Relaxed structures: Fm-3m Ir(110) on Fddd Ag2SO4(111)

7 cells of Ir(110) on 2 of Ag2SO4(111), with [1-11] along [10-1]; the film is strained by +4.9% and +4.0% in the plane and −1.8% along its normal. The learned potential PET-MAD placed the film on the substrate, for up to three pairs of terminations. DFT then relaxed up to 6 Å on each side of the interface, with the rest of the substrate held and the rest of the film rigid, and the same atoms of each slab alone.

The interface (Ag32Ir63O64S16), relaxed in r2SCAN+rVV10:
175
Lattice="1.4271 6.7893 0 -11.6821 0 0 0 0 43.2" pbc="T T F"
O -6.104 0.967 6.899
O -0.263 0.967 6.899
Ag -10.055 2.108 6.948
Ag -4.214 2.108 6.948
O -7.825 2.684 7.157
O -1.985 2.684 7.157
S -7.182 1.468 7.762
S -1.341 1.468 7.762
O -10.643 4.238 7.829
O -4.802 4.238 7.829
Ag -7.156 4.85 7.796
Ag -1.315 4.85 7.796
O -8.247 0.432 7.905
O -2.406 0.432 7.905
O -6.645 1.824 9.115
O -0.804 1.824 9.115
O -9.048 5.598 9.066
O -3.207 5.598 9.066
S -10.145 4.608 9.168
S -4.304 4.608 9.168
Ag -10.001 1.051 9.575
Ag -4.16 1.051 9.575
O -9.606 3.402 9.883
O -3.765 3.402 9.883
O -5.427 5.173 9.967
O 0.414 5.173 9.967
Ag -7.253 3.867 10.569
Ag -1.412 3.867 10.569
Ag -7.352 0.468 11.003
Ag -1.511 0.468 11.003
O -10.658 1.08 11.855
O -4.817 1.08 11.855
O -7.723 5.957 12.017
O -1.882 5.957 12.017
Ag -10.214 3.375 12.297
Ag -4.373 3.375 12.297
O -7.738 2.416 12.386
O -1.897 2.416 12.386
O -10.066 5.732 12.584
O -4.225 5.732 12.584
S -8.894 6.642 12.618
S -3.053 6.642 12.618
S -7.401 2.783 13.784
S -1.56 2.783 13.784
O -6.229 3.694 13.818
O -0.388 3.694 13.818
O -9.984 0.22 14.015
O -4.143 0.22 14.015
Ag -6.081 6.051 14.104
Ag -0.24 6.051 14.104
O -8.572 3.468 14.384
O -2.731 3.468 14.384
O -7.064 1.556 14.547
O -1.223 1.556 14.547
Ag -10.428 2.192 15.27
Ag -4.587 2.192 15.27
Ag -8.721 5.378 15.795
Ag -2.88 5.378 15.795
O -6.245 6.014 16.519
O -0.404 6.014 16.519
O -10.577 4.101 16.681
O -4.736 4.101 16.681
Ag -7.228 1.519 16.961
Ag -1.387 1.519 16.961
O -10.592 0.56 17.05
O -4.751 0.56 17.05
O -7.079 3.876 17.248
O -1.238 3.876 17.248
S -5.907 4.786 17.282
S -0.066 4.786 17.282
S -10.255 0.928 18.448
S -4.414 0.928 18.448
O -9.083 1.838 18.482
O -3.242 1.838 18.482
O -5.57 5.154 18.68
O 0.271 5.154 18.68
Ag -8.935 4.195 18.768
Ag -3.094 4.195 18.768
O -5.585 1.613 19.049
O 0.255 1.613 19.049
O -8.499 6.498 19.236
O -2.635 6.465 19.17
Ag -1.585 0.369 19.93
Ag -7.517 0.458 19.909
Ag 0.473 3.371 20.569
Ag -5.303 3.5 20.558
O -3.522 1.936 21.349
O -8.479 4.396 21.332
O -2.245 3.975 21.394
O -4.974 5.712 21.382
O -7.176 2.36 21.459
Ag -2.454 6.357 21.467
Ag -10.039 0.032 21.64
O 0.477 5.471 21.568
O -1.155 1.899 21.999
S -2.435 2.659 22.041
O -9.532 2.348 22.113
S -8.27 3.137 22.092
S -5.194 6.2 22.762
O -7.937 0.046 22.899
S 0.201 5.593 23.009
O -5.531 0.34 23.142
O -0.954 6.45 23.29
O -2.858 2.85 23.48
O -7.856 3.503 23.494
O -0.005 4.246 23.613
O -10.241 6.208 23.629
O -5.123 4.979 23.657
Ag -0.138 1.84 24.32
Ag -5.348 2.503 24.271
Ag -2.677 5.002 24.375
Ag -7.829 5.74 24.427
Ir -2.681 2.215 25.822
Ir -7.575 3.131 25.82
Ir -0.466 4.267 25.839
Ir -5.354 5.225 25.845
Ir -4.754 0.346 25.898
Ir -9.519 1.331 25.892
Ir -10.182 6.155 25.861
Ir -7.149 0.799 27.064
Ir -0.265 1.789 27.098
Ir -5.063 2.77 27.073
Ir -9.86 3.739 27.054
Ir -2.992 4.682 27.105
Ir -7.775 5.645 27.135
Ir -0.9 6.638 27.063
Ir -4.726 0.327 28.418
Ir -9.535 1.3 28.428
Ir -2.663 2.272 28.367
Ir -7.452 3.229 28.367
Ir -0.599 4.203 28.373
Ir -5.393 5.176 28.383
Ir -10.193 6.155 28.393
Ir -7.134 0.819 29.756
Ir -0.267 1.792 29.758
Ir -5.061 2.75 29.755
Ir -9.864 3.727 29.751
Ir -2.982 4.696 29.761
Ir -7.779 5.654 29.769
Ir -0.897 6.628 29.754
Ir -4.735 0.328 31.065
Ir -9.538 1.298 31.065
Ir -2.659 2.268 31.065
Ir -7.461 3.238 31.065
Ir -0.582 4.208 31.065
Ir -5.385 5.178 31.065
Ir -10.188 6.148 31.065
Ir -7.138 0.811 32.38
Ir -0.258 1.781 32.38
Ir -5.061 2.751 32.38
Ir -9.864 3.72 32.38
Ir -2.985 4.69 32.38
Ir -7.787 5.66 32.38
Ir -0.908 6.63 32.38
Ir -4.731 0.328 33.717
Ir -9.534 1.298 33.717
Ir -2.655 2.268 33.717
Ir -7.457 3.238 33.717
Ir -0.578 4.208 33.717
Ir -5.381 5.178 33.717
Ir -10.184 6.147 33.717
Ir -7.132 0.811 35.143
Ir -0.253 1.781 35.143
Ir -5.055 2.751 35.143
Ir -9.858 3.721 35.143
Ir -2.979 4.691 35.143
Ir -7.781 5.66 35.143
Ir -0.902 6.63 35.143
Ir -4.733 0.322 36.243
Ir -9.536 1.292 36.243
Ir -2.656 2.261 36.243
Ir -7.459 3.231 36.243
Ir -0.58 4.201 36.243
Ir -5.382 5.171 36.243
Ir -10.185 6.141 36.243

The strained slab of Fm-3m Ir(110) alone (Ir63), relaxed in r2SCAN+rVV10:
63
Lattice="1.4271 6.7893 0 -11.6821 0 0 0 0 24" pbc="T T F"
Ir -4.747 0.332 6.859
Ir -9.55 1.302 6.86
Ir -2.666 2.277 6.86
Ir -7.471 3.245 6.859
Ir -0.596 4.21 6.86
Ir -5.395 5.184 6.86
Ir -10.195 6.156 6.86
Ir -7.147 0.821 7.957
Ir -0.267 1.789 7.956
Ir -5.069 2.758 7.957
Ir -9.873 3.73 7.957
Ir -2.994 4.7 7.956
Ir -7.796 5.668 7.957
Ir -0.917 6.638 7.957
Ir -4.745 0.334 9.379
Ir -9.548 1.304 9.379
Ir -2.67 2.273 9.379
Ir -7.472 3.243 9.379
Ir -0.592 4.214 9.379
Ir -5.395 5.184 9.379
Ir -10.198 6.153 9.379
Ir -7.146 0.819 10.696
Ir -0.267 1.789 10.695
Ir -5.07 2.759 10.696
Ir -9.873 3.729 10.696
Ir -2.993 4.699 10.695
Ir -7.796 5.669 10.695
Ir -0.917 6.639 10.696
Ir -4.745 0.335 12.003
Ir -9.548 1.304 12.003
Ir -2.669 2.274 12.003
Ir -7.472 3.244 12.003
Ir -0.592 4.214 12.003
Ir -5.395 5.184 12.003
Ir -10.198 6.154 12.003
Ir -7.148 0.817 13.318
Ir -0.269 1.787 13.318
Ir -5.071 2.757 13.318
Ir -9.874 3.727 13.318
Ir -2.995 4.697 13.318
Ir -7.797 5.667 13.318
Ir -0.918 6.636 13.318
Ir -4.742 0.334 14.655
Ir -9.544 1.304 14.655
Ir -2.665 2.274 14.655
Ir -7.468 3.244 14.655
Ir -0.588 4.214 14.655
Ir -5.391 5.184 14.655
Ir -10.194 6.154 14.655
Ir -7.142 0.817 16.081
Ir -0.263 1.787 16.081
Ir -5.066 2.757 16.081
Ir -9.868 3.727 16.081
Ir -2.989 4.697 16.081
Ir -7.792 5.667 16.081
Ir -0.912 6.637 16.081
Ir -4.743 0.328 17.182
Ir -9.546 1.298 17.182
Ir -2.666 2.268 17.182
Ir -7.469 3.238 17.182
Ir -0.59 4.207 17.182
Ir -5.393 5.177 17.182
Ir -10.195 6.147 17.182
